Relaxed structures: Zn0.3125Cd0.6875Te/Hg0.125Zn0.3125Cd0.375Mg0.1875Te on Zn0.375Cd0.625Te(001)

Each layer is strained to the substrate's lattice, and an alloy is one quasirandom cell.

Bulk Hg0.125Zn0.3125Cd0.375Mg0.1875Te, strained in its (001) plane (6 Cd, 2 Hg, 3 Mg, 16 Te and 5 Zn atoms), relaxed in r2SCAN+rVV10:
32
Lattice="8.9972 0 0 0 8.9972 0 0 0 12.7756" pbc="T T T"
Mg 4.47 0.028 0.785
Hg 0.045 0.056 0.801
Zn 0.02 4.462 0.817
Zn 4.46 4.452 0.791
Te 6.739 4.434 2.209
Te 2.243 4.387 2.301
Te 6.719 0.012 2.405
Te 2.282 0.11 2.501
Hg 2.23 6.677 3.947
Zn 2.237 2.309 3.97
Mg 6.775 2.28 3.966
Cd 6.773 6.659 3.954
Te 4.425 2.311 5.464
Te 0.089 2.363 5.535
Te 4.502 6.735 5.622
Te 0.01 6.644 5.686
Cd 0.04 0.053 7.178
Cd 4.449 0.077 7.182
Zn 0.055 4.453 7.173
Mg 4.471 4.472 7.186
Te 6.839 4.485 8.638
Te 6.744 0.004 8.817
Te 2.179 4.395 8.764
Te 2.243 0.113 8.938
Zn 2.229 2.316 10.413
Cd 6.741 2.312 10.414
Cd 2.235 6.692 10.4
Cd 6.756 6.676 10.413
Te 4.384 2.335 11.971
Te 0.09 2.373 11.97
Te 0.008 6.642 12.104
Te 4.484 6.651 12.095

A superlattice of the two layers (22 Cd, 4 Hg, 5 Mg, 48 Te and 17 Zn atoms), relaxed in r2SCAN:
96
Lattice="8.9972 0 0 0 8.9972 0 0 0 38.4432" pbc="T T T"
Zn 4.513 0.057 0.717
Zn 8.987 0.054 0.722
Cd 4.526 4.464 0.767
Zn 8.991 4.461 0.757
Te 2.253 0.014 2.146
Te 6.749 0.124 2.234
Te 2.152 4.503 2.265
Te 6.86 4.405 2.351
Cd 2.237 2.222 3.895
Zn 6.768 2.238 3.875
Cd 2.235 6.794 3.88
Cd 6.766 6.795 3.887
Te 4.604 2.255 5.437
Te 8.897 2.24 5.467
Te 0.015 6.757 5.597
Te 4.486 6.754 5.566
Cd 0.016 0.048 7.218
Cd 4.476 0.052 7.206
Cd 0.015 4.452 7.226
Cd 4.48 4.458 7.216
Te 6.75 0.007 8.858
Te 2.238 0.12 8.943
Te 6.744 4.502 8.895
Te 2.249 4.389 8.977
Cd 2.217 6.769 10.54
Zn 2.231 2.235 10.551
Cd 6.776 2.235 10.556
Cd 6.777 6.772 10.551
Te 4.402 2.147 12.081
Te 0.101 2.244 12.172
Te 4.505 6.874 12.196
Te 8.987 6.756 12.295
Zn 0.002 0.042 13.71
Zn 4.497 0.051 13.706
Zn 0.002 4.46 13.679
Cd 4.51 4.473 13.664
Te 2.252 0.003 15.16
Te 6.746 0.111 15.204
Te 6.849 4.395 15.238
Te 2.156 4.5 15.192
Zn 6.756 2.255 16.804
Cd 6.753 6.752 16.817
Cd 2.251 2.249 16.86
Cd 2.239 6.751 16.861
Te 4.618 2.297 18.405
Te 8.886 2.326 18.398
Te 4.499 6.673 18.539
Te 8.99 6.662 18.541
Mg 4.515 0.024 20.038
Zn 4.514 4.443 19.991
Zn 8.979 4.446 20
Hg 8.993 0.048 20.06
Te 2.246 4.352 21.463
Te 6.748 4.453 21.477
Te 6.709 0.006 21.713
Te 2.282 0.111 21.701
Hg 2.233 6.649 23.132
Zn 2.238 2.304 23.194
Mg 6.768 2.299 23.231
Cd 6.775 6.653 23.252
Te 4.415 2.306 24.716
Te 0.095 2.362 24.783
Te 0.043 6.635 24.935
Te 4.471 6.717 24.872
Cd 0.051 0.05 26.436
Cd 4.443 0.064 26.439
Zn 0.058 4.449 26.439
Mg 4.46 4.459 26.445
Te 6.831 4.478 27.897
Te 2.181 4.391 28.035
Te 6.746 8.991 28.08
Te 2.246 0.111 28.216
Zn 2.235 2.319 29.694
Cd 6.742 2.306 29.69
Cd 2.239 6.684 29.682
Cd 6.755 6.664 29.692
Te 4.384 2.34 31.265
Te 0.095 2.382 31.256
Te 0.01 6.62 31.391
Te 4.484 6.639 31.389
Hg 0.053 0.049 32.843
Mg 4.449 0.024 32.839
Zn 4.451 4.448 32.89
Zn 0.037 4.454 32.916
Te 6.742 4.432 34.307
Te 6.712 0.04 34.419
Te 2.246 4.389 34.446
Te 2.274 0.094 34.565
Mg 6.771 2.261 36.042
Cd 6.774 6.705 35.985
Zn 2.227 2.265 36.081
Hg 2.217 6.7 36.101
Te 4.437 2.181 37.561
Te 0.063 2.277 37.648
Te 4.546 6.839 37.706
Te 8.946 6.736 37.792
